Relaxed crystal structures

Fe4Ir3Ga (P-6m2), relaxed in r2SCAN:
{"group": "P-6m2", "cell": {"a": 5.412, "c": 4.19}, "sites": [["Ga", "1a", 0, 0, 0], ["Ir", "3j", 0.5011, 0.4989, 0], ["Fe", "1f", "2/3", "1/3", 0.5], ["Fe", "3k", 0.1749, 0.8251, 0.5]]}

Fe5Ir2Ga (P4/mmm), relaxed in r2SCAN:
{"group": "P4/mmm", "cell": {"a": 5.133, "c": 3.977}, "sites": [["Fe", "1a", 0, 0, 0], ["Ga", "1c", 0.5, 0.5, 0], ["Ir", "2f", 0, 0.5, 0], ["Fe", "4k", 0.2498, 0.2498, 0.5]]}

Fe2Ru3Ga (P-3m1), relaxed in r2SCAN:
{"group": "P-3m1", "cell": {"a": 4.202, "c": 5.158}, "sites": [["Ga", "1a", 0, 0, 0], ["Ru", "1b", 0, 0, 0.5], ["Fe", "2d", "1/3", "2/3", 0.3318], ["Ru", "2d", "1/3", "2/3", 0.8282]]}

Fe3Ru4Ga (Im-3m), relaxed in r2SCAN:
{"group": "Im-3m", "cell": {"a": 5.935}, "sites": [["Ga", "2a", 0, 0, 0], ["Fe", "6b", 0, 0.5, 0.5], ["Ru", "8c", 0.25, 0.25, 0.25]]}

Fe4Ru3Ga (R-3m), relaxed in r2SCAN:
{"group": "R-3m", "cell": {"a": 8.336, "c": 5.166}, "sites": [["Ga", "3a", 0, 0, 0], ["Fe", "3b", 0, 0, 0.5], ["Fe", "9e", 0.5, 0, 0], ["Ru", "9d", 0.5, 0, 0.5]]}

Fe4Ir3Ga (R-3m), relaxed in r2SCAN:
{"group": "R-3m", "cell": {"a": 8.395, "c": 5.226}, "sites": [["Ga", "3a", 0, 0, 0], ["Fe", "3b", 0, 0, 0.5], ["Fe", "9e", 0.5, 0, 0], ["Ir", "9d", 0.5, 0, 0.5]]}

Fe2Ru3Ga (P4/mmm), relaxed in r2SCAN:
{"group": "P4/mmm", "cell": {"a": 2.983, "c": 8.887}, "sites": [["Ga", "1a", 0, 0, 0], ["Fe", "2g", 0, 0, 0.3328], ["Ru", "2h", 0.5, 0.5, 0.1691], ["Ru", "1d", 0.5, 0.5, 0.5]]}
